Relaxed structures: amorphous Hf73Lu11Si11Ta5 oxide

A learned potential made each cell by melting and quenching, and DFT then relaxed it at 0 K.

A cell of the glass, with its volume free (Hf25Lu4O67Si3Ta2), relaxed in r2SCAN+rVV10:
101
Lattice="10.7026 0 0 0 10.7026 0 0 0 10.7026" pbc="T T T"
O 3.107 8.429 0.019
O 9.003 9.671 0.014
Hf 10.637 8.499 0.131
O 7.619 1.132 0.416
O 2.354 3.982 0.624
O 6.069 5.696 0.689
O 7.097 7.959 0.736
O 1.996 1.273 0.778
Hf 8.66 2.917 0.826
Hf 5.739 1.757 1.036
O 0.968 7.022 1.04
Hf 4.281 4.883 1.119
Hf 0.899 5.081 1.516
O 9.174 5.668 1.535
O 0.911 9.534 1.568
Hf 7.689 9.738 1.728
O 10.426 3.18 1.787
O 4.606 7.487 1.77
O 3.483 10.148 1.817
O 7.023 3.095 2.016
Hf 2.59 8.092 2.03
O 6.03 0.166 2.219
O 4.146 2.43 2.24
O 2.7 5.951 2.329
O 9.334 8.211 2.262
Ta 2.875 1.021 2.541
O 9.063 0.174 2.627
Si 9.032 6.679 2.823
O 4.944 5.173 3.092
Hf 10.624 9.868 3.314
O 1.118 0.983 3.404
O 1.485 4.096 3.364
Hf 5.748 7.242 3.441
O 6.976 8.825 3.457
O 7.663 6.189 3.644
O 1.373 8.323 3.667
Hf 0.01 2.782 3.777
O 10.13 6.355 3.998
O 4.35 8.594 4.031
Lu 6.333 3.786 4.065
Hf 3.117 5.02 4.178
O 3.727 0.722 4.303
O 9.089 3.789 4.379
Lu 5.742 10.381 4.4
O 6.87 1.792 4.625
O 9.801 1.265 4.982
O 4.19 3.593 5.036
O 9.9 8.969 5.003
Si 8.192 1.321 5.408
O 2.45 6.399 5.352
O 5.323 6.551 5.357
Hf 0.676 7.485 5.439
Hf 8.845 5.44 5.547
O 1.053 2.981 5.58
O 7.769 10.506 5.698
Lu 3.172 1.94 5.912
O 7.028 4.504 6.02
Lu 3.862 8.12 6.063
O 1.93 8.872 6.164
O 7.809 7.168 6.336
O 10.628 5.807 6.43
O 5.337 9.639 6.479
O 1.456 0.824 6.666
O 8.58 2.301 6.717
Hf 8.641 8.938 6.69
Ta 10.654 2.01 6.831
Hf 6.143 6.062 7.168
O 4.679 1.649 7.377
O 10.43 8.356 7.409
Hf 1.206 9.837 7.715
O 10.031 0.335 7.822
O 8.645 5.096 7.76
O 4.205 6.711 7.756
O 0.103 3.329 8.135
Hf 7.483 3.456 8.092
O 5.686 4.24 8.137
O 7.579 9.742 8.243
Hf 5.549 10.604 8.204
O 2.968 4.331 8.295
O 3.229 10.013 8.286
Hf 10.557 5.576 8.537
O 1.632 6.572 8.58
O 7.006 1.543 8.673
Si 3.097 5.902 8.669
Hf 4.199 2.846 8.937
O 2.374 1.875 9.015
O 6.577 6.832 9.03
Hf 8.617 0.394 9.39
O 9.61 6.945 9.746
O 1.013 9.765 9.712
O 5.321 9.46 9.811
O 7.982 4.069 10.048
O 4.634 1.055 10.085
O 9.881 1.853 10.196
Hf 1.078 2.681 10.24
O 3.803 6.008 10.157
O 0.179 4.587 10.307
Hf 3.02 10.382 10.273
Hf 7.801 6.205 10.54
Hf 5.15 7.643 10.521
O 5.044 3.425 10.673

A cell of the glass, with its volume free (Hf24Lu4O67Si4Ta2), relaxed in r2SCAN+rVV10:
101
Lattice="10.8537 0 0 0 10.8537 0 0 0 10.8537" pbc="T T T"
Si 2.197 5.209 0.212
O 4.206 1.594 0.26
O 0.627 5.578 0.305
O 9.262 7.13 0.3
O 3.007 9.401 0.281
Hf 10.416 2.283 0.423
O 3.013 6.607 0.421
O 4.973 4.558 0.49
Hf 7.255 6.894 0.47
Lu 6.145 2.604 0.594
O 7.548 4.948 1.323
Si 9.448 10.371 1.306
O 5.561 7.219 1.544
O 5.45 9.964 1.486
O 2.446 4.559 1.68
Hf 1.725 8.775 1.794
O 10.178 3.644 1.947
O 9.866 0.944 1.993
Hf 4.279 5.808 1.959
O 10.441 9.278 1.956
O 7.991 10.226 1.967
O 7.584 2.289 2.243
O 7.811 7.663 2.388
Hf 0.503 5.239 2.491
O 0.595 7.237 2.619
O 3.11 7.537 2.739
Hf 8.287 4.071 2.922
Hf 6.37 9.08 2.908
O 1.94 10.241 3.107
Hf 9.564 7.854 3.291
O 9.518 5.771 3.388
Hf 8.326 0.723 3.566
O 6.375 0.144 3.843
O 5.191 3.352 3.841
O 3.772 1.128 3.93
O 1.456 4.73 4.08
O 4.452 5.985 4.105
O 4.948 8.589 4.195
Si 2.387 0.409 4.272
Si 3.752 7.52 4.27
O 8.414 9.293 4.406
O 7.305 5.069 4.579
O 1.251 1.562 4.721
Ta 5.442 1.634 4.723
O 7.442 2.162 4.743
O 9.581 3.658 4.84
O 9.497 0.72 5.248
O 9.929 7.348 5.294
Hf 0.784 3.509 5.422
Hf 5.534 4.732 5.378
O 2.639 7.565 5.393
Hf 8.994 5.573 5.742
O 2.449 10.533 5.741
O 0.087 9.378 6.084
O 5.071 0.497 6.331
O 5.598 2.898 6.288
Hf 0.458 0.443 6.439
Hf 8.672 2.261 6.365
Hf 8.937 8.898 6.398
O 0.033 5.283 6.571
Lu 0.998 7.5 6.652
O 7.906 7.023 6.796
O 4.908 8.271 6.78
O 2.075 3.736 6.911
O 10.59 2.425 6.968
O 8.286 4.137 7.18
Hf 3.843 9.854 7.182
O 5.54 5.442 7.252
O 7.256 9.39 7.471
O 7.566 1.322 7.745
O 9.655 10.572 7.879
Hf 5.514 1.712 8.044
O 1.438 0.694 8.13
Hf 6.202 7.555 8.078
O 2.153 8.921 8.073
Hf 0.952 4.487 8.323
O 10.094 8.04 8.346
O 4.088 3.033 8.421
O 3.995 0.484 8.678
O 1.459 6.463 8.701
Hf 7.903 10.416 9.038
O 9.92 5.258 9.085
O 4.5 6.682 9.149
O 4.664 9.093 9.129
Hf 8.174 4.227 9.161
Hf 4.865 4.72 9.169
O 6.365 3.268 9.343
Lu 0.446 10.132 9.352
O 6.974 5.812 9.537
Lu 2.543 1.93 9.606
Hf 3.032 7.937 9.633
O 2.714 4.457 9.742
O 0.628 3.122 9.784
Ta 10.534 6.971 9.838
O 6.415 0.624 9.922
O 7.165 8.461 9.88
O 8.739 2.685 10.337
O 9.375 10.389 10.547
O 0.926 8.284 10.605
Hf 4.689 10.529 10.671
O 0.922 0.791 10.845

A cell of the glass, with its volume free (Hf25Lu3O65Si4Ta), relaxed in r2SCAN+rVV10:
98
Lattice="10.6069 0 0 0 10.6069 0 0 0 10.6069" pbc="T T T"
Hf 10.525 1.737 0.113
O 1.401 3.208 0.14
O 9.023 3.177 0.243
O 8.149 8.086 0.217
O 6.03 6.633 0.278
O 9.424 0.054 0.389
Hf 4.749 5.078 0.821
O 1.623 7.546 1.037
Lu 10.337 8.773 1.017
O 3.937 9.635 1.036
Hf 7.307 3.02 1.187
Hf 5.6 8.455 1.223
Hf 8.019 6.354 1.418
O 6.786 10.054 1.444
O 2.515 5.215 1.477
O 2.795 1.229 1.696
O 9.818 5.408 1.818
Hf 2.07 3.143 1.929
O 4.241 3.393 1.956
O 6.682 4.758 2.007
O 0.395 1.87 2.113
Si 2.5 6.725 2.078
O 4.122 7.043 2.058
O 9.204 7.773 2.611
O 6.689 7.239 2.825
O 1.217 9.559 2.823
O 6.79 2.108 2.937
Hf 3.375 10.267 2.979
O 8.94 3.425 3.183
Si 9.994 4.649 3.242
O 5.232 9.123 3.253
Hf 6.668 10.6 3.413
O 8.697 0.616 3.521
O 4.714 1.034 3.522
O 0.988 4.244 3.532
Hf 0.115 0.561 3.628
O 1.964 6.754 3.585
Hf 5.121 3.117 3.74
O 4.362 5.178 3.923
Hf 4.928 7.172 4.238
Hf 8.232 7.421 4.334
O 3.255 8.699 4.379
O 2.174 0.696 4.459
O 9.446 5.6 4.493
Hf 8.263 2.269 4.744
O 3.233 3.05 4.753
O 7.647 9.255 4.833
O 10.399 2.04 4.915
Hf 2.49 5.119 4.907
Ta 1.454 8.396 4.939
O 10.511 9.575 5.027
O 6.679 3.674 5.102
O 6.514 0.958 5.29
O 6.571 6.543 5.29
Si 2.831 1.666 5.61
O 1.088 6.646 5.726
O 3.856 6.511 5.948
O 9.295 7.605 6.106
O 4.191 1.17 6.311
O 8.676 1.012 6.404
Si 5.586 0.377 6.497
O 5.263 9.376 6.477
Hf 8.907 9.587 6.536
Hf 10.09 5.762 6.597
O 1.987 8.98 6.609
O 9.573 3.78 6.653
Hf 6.586 4.942 6.678
O 1.816 1.829 6.821
O 2.144 4.623 6.791
Hf 10.467 1.828 6.967
O 4.957 3.994 7.428
O 8.186 5.875 7.609
O 10.484 10.368 7.649
Hf 3.627 5.462 7.781
O 6.198 0.729 7.962
O 7.354 3.496 8.002
O 5.589 6.579 8.002
Hf 4.485 8.45 8.068
O 8.007 8.872 8.192
O 0.029 5.38 8.544
O 2.783 7.298 8.526
Hf 1.35 9.317 8.522
O 10.124 2.387 8.835
O 3.333 9.867 8.844
Hf 5.721 2.526 8.885
Hf 9.025 4.137 8.917
Hf 7.31 7.153 9.117
O 3.936 2.055 9.525
O 0.301 8.043 9.578
O 5.76 8.785 9.624
O 3.548 5.196 9.782
O 1.27 0.224 10.032
Lu 1.461 6.11 9.985
Lu 7.55 10.255 9.969
O 8.264 5.61 10.127
Hf 3.201 0.549 10.445
O 6.789 1.593 10.4
O 5.962 3.893 10.391

A cell of the glass, with its volume free (Hf24Lu4O67Si4Ta2), relaxed in r2SCAN+rVV10:
101
Lattice="10.7206 0 0 0 10.7206 0 0 0 10.7206" pbc="T T T"
O 0.974 8.751 0.054
O 2.342 0.251 0.202
O 10.361 4.676 0.263
O 4.815 5.449 0.256
O 7.831 5.66 0.311
O 0.748 2.162 0.428
O 6.31 7.821 0.748
O 7.692 9.901 0.661
O 4.272 2.397 0.897
O 9.593 7.67 0.873
O 4.829 9.876 1.126
O 10.234 10.4 1.233
Si 10.642 8.809 1.333
Si 5.825 2.523 1.388
Lu 2.8 9.232 1.443
Hf 2.432 1.845 1.471
O 8.418 2.803 1.481
O 2.385 6.737 1.486
Ta 8.584 0.838 1.552
Hf 6.168 5.976 1.57
Hf 9.489 5.758 1.722
O 6.557 1.155 1.912
Hf 6.435 9.412 2.186
O 5.927 3.649 2.586
O 0.757 8.648 2.701
O 2.454 0.295 2.761
O 7.766 5.39 2.765
Si 2.854 6.563 3.024
O 4.21 5.632 3.12
O 8.055 10.25 3.109
O 1.751 2.802 3.152
O 10.072 4.457 3.242
O 9.564 1.475 3.256
O 9.471 7.141 3.325
O 6.379 7.511 3.276
O 3.444 8.043 3.44
Lu 8.177 3.353 3.581
O 4.198 2.04 3.916
O 1.599 6.145 3.979
O 5.535 9.863 4.27
Hf 4.708 4.047 4.437
Hf 2.197 1.178 4.522
Hf 0.884 4.11 4.451
Hf 7.848 6.554 4.498
Hf 0.149 8.063 4.677
Hf 8.936 0.333 4.756
O 7.337 1.691 4.95
O 6.788 4.671 4.929
Hf 4.949 8.033 4.869
O 9.398 9.205 5.093
Hf 5.364 0.998 5.201
O 1.368 10.097 5.157
O 2.812 4.038 5.26
O 0.607 2.202 5.474
O 9.476 6.73 5.664
O 9.051 3.664 5.931
O 3.502 0.565 5.992
O 5.255 2.923 6.01
O 4.467 5.739 6.004
O 6.517 7.302 5.969
O 0.655 5.03 6.309
O 3.826 8.272 6.428
Hf 7.08 3.349 6.714
O 1.045 7.997 6.714
O 9.186 0.604 6.843
Hf 2.517 9.676 6.833
Hf 2.572 5.228 6.989
O 6.132 0.796 7.149
Hf 10.146 2.345 7.142
Hf 9.621 5.56 7.231
O 7.625 5.368 7.314
Ta 5.763 6.087 7.515
O 2.212 3.747 8.12
O 8.098 2.406 8.197
O 5.875 4.204 8.222
Si 5.069 0.776 8.408
O 4.217 10.101 8.384
O 10.021 4.004 8.504
O 3.969 5.656 8.523
O 1.449 9.944 8.478
O 9.523 7.005 8.595
Hf 8.079 0.243 8.705
O 0.54 1.759 8.675
O 4.175 2.056 8.678
Hf 0.461 8.158 8.689
O 7.13 9.244 8.723
O 5.968 7.232 8.922
O 1.496 6.383 8.951
O 9.701 9.656 9.222
O 6.097 0.534 9.659
Hf 0.932 3.626 9.748
Hf 4.496 3.707 9.701
Hf 5.347 9.184 9.907
Lu 8.091 7.829 10.001
Hf 0.515 0.285 10.065
Lu 8.413 3.56 10.162
O 3.625 8.186 10.247
O 8.983 1.24 10.321
Hf 3.018 6.321 10.319
O 2.639 4.201 10.64
O 6.313 3.192 10.676

A cell of the glass, with its volume free (Hf25Lu4O67Si3Ta2), relaxed in r2SCAN+rVV10:
101
Lattice="10.8294 0 0 0 10.8294 0 0 0 10.8294" pbc="T T T"
O 0.606 2.272 0.007
O 10.494 5.907 0.104
Hf 3.12 7.078 0.052
Ta 9.446 1.589 0.25
O 3.246 1.81 0.321
O 3.952 8.932 0.293
O 5.327 0.227 0.375
O 7.695 1.046 0.703
O 6.523 6.457 0.759
O 9.69 8.763 0.833
O 9.269 3.413 0.888
O 6.316 3.868 1.037
Hf 1.598 1.038 1.398
Lu 5.195 2.185 1.593
O 10.355 0.683 1.672
O 1.895 7.028 1.724
O 8.724 6.549 1.86
Hf 4.942 9.697 2.02
O 1.059 4.157 2.069
Hf 0.159 5.929 2.061
O 4.35 6.954 2.051
O 3.345 0.136 2.172
Lu 7.946 4.391 2.228
Si 5.958 6.852 2.207
O 6.638 8.333 2.501
Hf 8.898 8.438 2.714
O 5.879 0.458 2.847
O 1.056 10.067 3.093
O 4.486 3.557 3.205
O 6.291 5.656 3.301
O 1.523 1.669 3.396
O 10.546 7.563 3.36
O 9.739 4.907 3.486
O 3.955 8.928 3.592
O 8.709 10.297 3.577
Hf 10.447 0.502 3.706
O 7.159 2.826 3.67
Hf 2.781 7.138 3.661
Hf 0.886 3.602 4.002
O 10.08 2.377 4.122
Si 5.131 4.692 4.125
O 1.313 5.779 4.135
Hf 2.698 10.401 4.147
O 4.086 5.914 4.623
O 4.005 1.048 4.717
Hf 6.139 1.206 4.674
O 8.653 8.072 4.926
Hf 10.082 6.388 5.015
Lu 8.561 3.434 5.196
O 2.163 8.41 5.221
O 6.458 10.082 5.248
O 5.723 4.272 5.58
Ta 8.249 9.827 5.6
O 10.38 10.336 5.578
O 10.585 4.323 5.673
O 8.136 1.192 5.751
O 2.064 3.342 5.808
O 8.402 5.57 5.799
O 1.984 0.287 6.052
Hf 3.303 1.894 6.485
O 5.358 1.632 6.555
O 0.357 6.776 6.651
Si 0.566 10.792 6.789
Lu 4.663 5.763 6.865
Hf 0.993 4.779 7.141
Hf 2.035 7.883 7.215
O 7.919 3.291 7.301
O 2.61 5.947 7.322
O 4.076 8.027 7.271
O 10.803 1.303 7.425
O 6.812 7.083 7.435
O 8.378 10.075 7.455
O 3.935 3.552 7.693
Hf 8.052 5.419 7.746
Hf 8.82 1.302 7.79
O 0.816 9.591 7.863
Hf 5.971 2.831 7.967
O 10.026 4.94 8.225
O 6.1 4.834 8.274
O 3.106 1.26 8.524
Hf 5.655 8.237 8.515
O 7.024 1.275 8.743
O 5.211 10.171 8.892
O 1.408 3.994 8.979
O 9.674 7.832 9.171
O 9.299 2.571 9.356
O 1.825 7.839 9.516
Hf 3.134 3.181 9.616
O 4.816 6.823 9.601
O 9.414 0.022 9.741
O 7.944 5.409 9.843
O 5.209 2.961 9.857
Hf 0.021 9.201 9.887
Hf 10.478 4.109 10.034
O 7.145 8.637 10.051
Hf 6.979 10.651 10.064
Hf 3.609 10.78 10.071
Hf 5.755 5.006 10.326
O 3.61 4.947 10.628
Hf 8.556 7.144 10.671
O 1.631 10.418 10.711

A cell of the glass, with its volume free (Hf25Lu3O65Si4Ta), relaxed in r2SCAN+rVV10:
98
Lattice="10.6188 0 0 0 10.6188 0 0 0 10.6188" pbc="T T T"
O 9.386 1.846 0.038
Hf 8.201 0.1 0.336
O 4.238 1.636 0.344
O 9.14 5.005 0.286
O 7.888 8.621 0.25
O 10.205 9.963 0.344
Hf 3.572 10.301 0.432
Hf 2.905 4.237 0.467
Hf 8.1 3.318 0.556
O 1.09 3.514 0.645
O 6.548 4.763 0.55
O 6.823 1.74 0.723
O 5.819 9.971 0.679
Hf 7.917 6.624 1.02
O 2.084 5.995 1.219
O 1.848 0.736 1.294
O 10.06 7.084 1.313
O 5.94 7.313 1.442
O 3.942 4.039 2.088
O 1.34 8.758 2.276
Hf 9.864 8.996 2.3
O 8.179 10.298 2.265
O 8.788 3.148 2.399
O 3.941 10.09 2.408
Lu 4.884 1.975 2.454
Hf 6.37 9.208 2.521
Lu 5.366 5.498 2.913
O 7.802 5.501 2.861
Ta 1.361 6.839 2.898
O 8.086 7.94 2.919
O 6.313 3.491 3.241
Hf 2.164 10.613 3.229
O 10.579 0.071 3.355
Si 7.867 3.912 3.451
O 3.029 1.791 3.622
O 0.89 5.135 3.564
O 6.047 0.549 3.666
O 10.368 7.529 3.867
O 2.797 7.182 4.003
O 5.574 8.35 4.091
O 8.442 1.341 4.388
Lu 2.095 3.573 4.355
Hf 8.655 6.571 4.529
Si 9.974 0.879 4.626
O 3.924 4.83 4.673
Si 6.929 1.05 4.928
O 8.443 4.294 4.927
O 0.302 2.169 4.978
O 6.226 5.847 4.992
O 1.98 9.749 5.001
O 6.492 2.371 5.757
Si 4.863 5.484 5.821
Hf 2.772 8.181 5.787
O 7.938 7.855 5.874
O 10.048 0.008 6.009
Hf 5.979 8.463 5.986
O 7.003 10.376 5.97
O 9.732 6.267 6.248
O 4.29 9.558 6.341
O 4.485 7.023 6.368
O 1.803 3.976 6.478
O 2.303 1.509 6.827
Hf 7.845 3.451 6.827
O 1.946 6.726 6.961
O 8.688 1.699 7.147
Hf 0.271 1.987 7.117
O 4.763 4.559 7.169
O 9.88 3.751 7.347
Hf 0.501 5.369 7.287
Hf 8.482 10.364 7.425
O 7.307 5.329 7.508
Hf 3.379 0.081 7.701
Hf 3.175 3.286 7.839
Hf 8.397 7.042 7.83
O 2.232 8.94 7.838
O 4.53 1.822 7.932
O 6.804 8.507 7.994
O 9.558 8.759 8.146
O 10.442 0.6 8.584
O 10.014 6.143 8.802
O 1.461 2.699 8.86
O 6.959 3.133 8.902
Hf 2.853 7.193 8.902
O 7.397 0.301 9.081
Hf 6.01 5.017 9.136
O 4.799 6.649 9.109
O 4.808 10.255 9.117
O 2.004 5.302 9.216
Hf 0.537 9.38 9.196
O 2.14 0.131 9.529
Hf 5.742 1.496 9.54
O 4.241 3.895 9.598
O 7.293 6.638 9.635
O 1.166 7.65 9.946
Hf 5.882 8.347 9.922
O 3.727 8.394 10.367
Hf 0.764 1.61 10.452
Hf 0.317 5.814 10.581
